Relaxed structures from a DFT study of CH3N adsorbed on Ru(10-11)

They can include metastable forms and reference structures, such as a clean host or a free molecule. Learned potentials proposed many of the starting structures, and made any amorphous part.

A slab (CH3NRu56), relaxed in rev-vdW-DF2 with the first 28 atoms held:
61
Lattice="9.7555 0 0 -4.8777 9.4871 0 0 0 22.5" pbc="T T F"
Ru 3.493 0 6
Ru 8.371 1.355 6
Ru 3.493 2.711 6
Ru -1.385 4.066 6
Ru 3.493 5.421 6
Ru -1.385 6.777 6
Ru 3.493 8.132 6
Ru 0.866 0 6.343
Ru 5.743 1.355 6.343
Ru 0.866 2.711 6.343
Ru 5.744 4.066 6.343
Ru 0.866 5.421 6.343
Ru 5.744 6.777 6.343
Ru 0.866 8.132 6.343
Ru 7.241 0 8.058
Ru 2.363 1.355 8.058
Ru 7.241 2.711 8.058
Ru 2.363 4.066 8.058
Ru -2.515 5.421 8.058
Ru 2.363 6.777 8.058
Ru -2.515 8.132 8.058
Ru 4.614 0 8.401
Ru -0.264 1.355 8.401
Ru 4.614 2.711 8.401
Ru -0.264 4.066 8.401
Ru 4.614 5.421 8.401
Ru -0.264 6.777 8.401
Ru 4.614 8.132 8.401
Ru 1.224 2.718 10.149
Ru 6.104 4.071 10.15
Ru 1.238 5.428 10.143
Ru 6.104 6.784 10.149
Ru 1.224 8.142 10.148
Ru 1.214 0.005 10.15
Ru 6.093 1.364 10.15
Ru 8.357 0.008 10.497
Ru 3.478 1.357 10.495
Ru 8.355 2.717 10.488
Ru 3.469 4.064 10.475
Ru -1.391 5.425 10.491
Ru 3.466 6.789 10.477
Ru -1.402 8.136 10.484
Ru 4.999 5.423 12.138
Ru 5.006 0.004 12.152
Ru 0.13 1.367 12.154
Ru 4.999 2.715 12.15
Ru 0.126 4.086 12.198
Ru 0.123 6.776 12.194
Ru 4.999 8.134 12.152
Ru 7.214 1.373 12.427
Ru 2.364 2.661 12.424
Ru 7.196 4.069 12.428
Ru -2.558 6.781 12.423
Ru 2.363 8.198 12.426
Ru -2.541 9.478 12.427
Ru 2.396 5.428 12.469
N 0.737 5.433 13.59
C 0.566 5.433 15.032
H -0.509 5.432 15.278
H 1.032 4.536 15.47
H 1.03 6.332 15.469

A slab (CH3NRu56), relaxed in rev-vdW-DF2 with the first 28 atoms held:
61
Lattice="9.7555 0 0 -4.8777 9.4871 0 0 0 22.5" pbc="T T F"
Ru 3.493 0 6
Ru 8.371 1.355 6
Ru 3.493 2.711 6
Ru -1.385 4.066 6
Ru 3.493 5.421 6
Ru -1.385 6.777 6
Ru 3.493 8.132 6
Ru 0.866 0 6.343
Ru 5.743 1.355 6.343
Ru 0.866 2.711 6.343
Ru 5.744 4.066 6.343
Ru 0.866 5.421 6.343
Ru 5.744 6.777 6.343
Ru 0.866 8.132 6.343
Ru 7.241 0 8.058
Ru 2.363 1.355 8.058
Ru 7.241 2.711 8.058
Ru 2.363 4.066 8.058
Ru -2.515 5.421 8.058
Ru 2.363 6.777 8.058
Ru -2.515 8.132 8.058
Ru 4.614 0 8.401
Ru -0.264 1.355 8.401
Ru 4.614 2.711 8.401
Ru -0.264 4.066 8.401
Ru 4.614 5.421 8.401
Ru -0.264 6.777 8.401
Ru 4.614 8.132 8.401
Ru 6.099 1.362 10.149
Ru 1.229 5.426 10.15
Ru 1.235 2.734 10.16
Ru 6.099 4.07 10.15
Ru 6.108 6.786 10.152
Ru 1.221 8.146 10.151
Ru -3.642 9.478 10.157
Ru 8.371 0.01 10.487
Ru 3.469 1.359 10.475
Ru -1.388 2.711 10.487
Ru 3.491 4.091 10.456
Ru -1.407 5.428 10.49
Ru 3.469 6.782 10.489
Ru -1.385 8.116 10.458
Ru 4.989 0.003 12.139
Ru 4.993 2.723 12.139
Ru 0.108 4.111 12.146
Ru 5.013 5.421 12.14
Ru 0.139 6.793 12.145
Ru 4.988 8.098 12.144
Ru 0.134 1.363 12.179
Ru 7.208 1.362 12.414
Ru 7.221 4.06 12.426
Ru 2.343 5.409 12.424
Ru -2.533 6.797 12.43
Ru 2.347 8.152 12.426
Ru 2.338 -0.001 12.499
Ru 2.342 2.721 12.502
N 1.456 1.364 13.7
C 1.263 1.367 15.142
H 0.679 0.483 15.445
H 0.721 2.275 15.448
H 2.238 1.343 15.654

A slab (CH3NRu56), relaxed in rev-vdW-DF2 with the first 28 atoms held:
61
Lattice="9.7555 0 0 -4.8777 9.4871 0 0 0 22.5" pbc="T T F"
Ru 3.493 0 6
Ru 8.371 1.355 6
Ru 3.493 2.711 6
Ru -1.385 4.066 6
Ru 3.493 5.421 6
Ru -1.385 6.777 6
Ru 3.493 8.132 6
Ru 0.866 0 6.343
Ru 5.743 1.355 6.343
Ru 0.866 2.711 6.343
Ru 5.744 4.066 6.343
Ru 0.866 5.421 6.343
Ru 5.744 6.777 6.343
Ru 0.866 8.132 6.343
Ru 7.241 0 8.058
Ru 2.363 1.355 8.058
Ru 7.241 2.711 8.058
Ru 2.363 4.066 8.058
Ru -2.515 5.421 8.058
Ru 2.363 6.777 8.058
Ru -2.515 8.132 8.058
Ru 4.614 0 8.401
Ru -0.264 1.355 8.401
Ru 4.614 2.711 8.401
Ru -0.264 4.066 8.401
Ru 4.614 5.421 8.401
Ru -0.264 6.777 8.401
Ru 4.614 8.132 8.401
Ru 1.225 2.721 10.142
Ru 6.105 4.073 10.144
Ru 6.104 6.782 10.144
Ru 1.221 8.137 10.144
Ru 1.215 0.006 10.154
Ru 6.096 1.363 10.154
Ru 1.234 5.427 10.159
Ru -1.402 5.426 10.446
Ru 8.347 0.008 10.489
Ru 3.47 1.358 10.492
Ru 8.351 2.717 10.491
Ru 3.475 4.063 10.478
Ru 3.475 6.791 10.479
Ru -1.406 8.134 10.493
Ru 5.004 0.013 12.145
Ru 0.129 1.359 12.144
Ru 5.016 2.726 12.146
Ru 5.001 5.424 12.126
Ru 5.01 8.128 12.148
Ru 0.12 4.101 12.193
Ru 0.119 6.757 12.193
Ru 2.331 0.006 12.425
Ru 7.211 1.356 12.429
Ru 2.326 2.728 12.425
Ru 2.388 5.43 12.436
Ru 2.323 8.131 12.425
Ru 7.24 4.044 12.477
Ru -2.518 6.808 12.473
N -1.171 5.424 13.357
C -1.045 5.425 14.833
H -0.494 4.532 15.167
H -0.5 6.322 15.166
H -2.044 5.422 15.298

A slab (CH3NRu56), relaxed in rev-vdW-DF2 with the first 28 atoms held:
61
Lattice="9.7555 0 0 -4.8777 9.4871 0 0 0 22.5" pbc="T T F"
Ru 3.493 0 6
Ru 8.371 1.355 6
Ru 3.493 2.711 6
Ru -1.385 4.066 6
Ru 3.493 5.421 6
Ru -1.385 6.777 6
Ru 3.493 8.132 6
Ru 0.866 0 6.343
Ru 5.743 1.355 6.343
Ru 0.866 2.711 6.343
Ru 5.744 4.066 6.343
Ru 0.866 5.421 6.343
Ru 5.744 6.777 6.343
Ru 0.866 8.132 6.343
Ru 7.241 0 8.058
Ru 2.363 1.355 8.058
Ru 7.241 2.711 8.058
Ru 2.363 4.066 8.058
Ru -2.515 5.421 8.058
Ru 2.363 6.777 8.058
Ru -2.515 8.132 8.058
Ru 4.614 0 8.401
Ru -0.264 1.355 8.401
Ru 4.614 2.711 8.401
Ru -0.264 4.066 8.401
Ru 4.614 5.421 8.401
Ru -0.264 6.777 8.401
Ru 4.614 8.132 8.401
Ru 1.227 0.007 10.144
Ru 1.227 2.716 10.144
Ru 6.098 4.071 10.144
Ru 1.226 8.142 10.142
Ru 6.112 1.361 10.159
Ru 1.216 5.428 10.154
Ru 6.096 6.785 10.154
Ru 3.475 1.36 10.446
Ru 8.353 2.725 10.479
Ru 3.472 4.069 10.493
Ru -1.408 5.43 10.489
Ru 3.47 6.779 10.492
Ru -1.404 8.139 10.491
Ru 3.475 9.485 10.478
Ru 0.123 1.358 12.126
Ru 0.133 4.062 12.148
Ru 5.004 5.434 12.145
Ru 0.129 6.78 12.144
Ru 5.016 8.147 12.146
Ru 4.998 0.036 12.194
Ru 4.997 2.692 12.192
Ru 7.266 1.364 12.436
Ru 7.201 4.065 12.425
Ru 2.33 5.427 12.425
Ru -2.544 6.776 12.429
Ru 2.325 8.149 12.425
Ru 2.36 2.742 12.473
Ru -2.516 9.465 12.477
N 3.708 1.354 13.357
C 3.828 1.362 14.833
H 4.535 2.144 15.15
H 4.196 0.388 15.19
H 2.847 1.563 15.292
